Relaxed crystal structures

PbGeO3 (Pm-3m), relaxed in LDA:
{"group": "Pm-3m", "cell": {"a": 3.802}, "sites": [["Pb", "1a", 0, 0, 0], ["Ge", "1b", 0.5, 0.5, 0.5], ["O", "3c", 0, 0.5, 0.5]]}
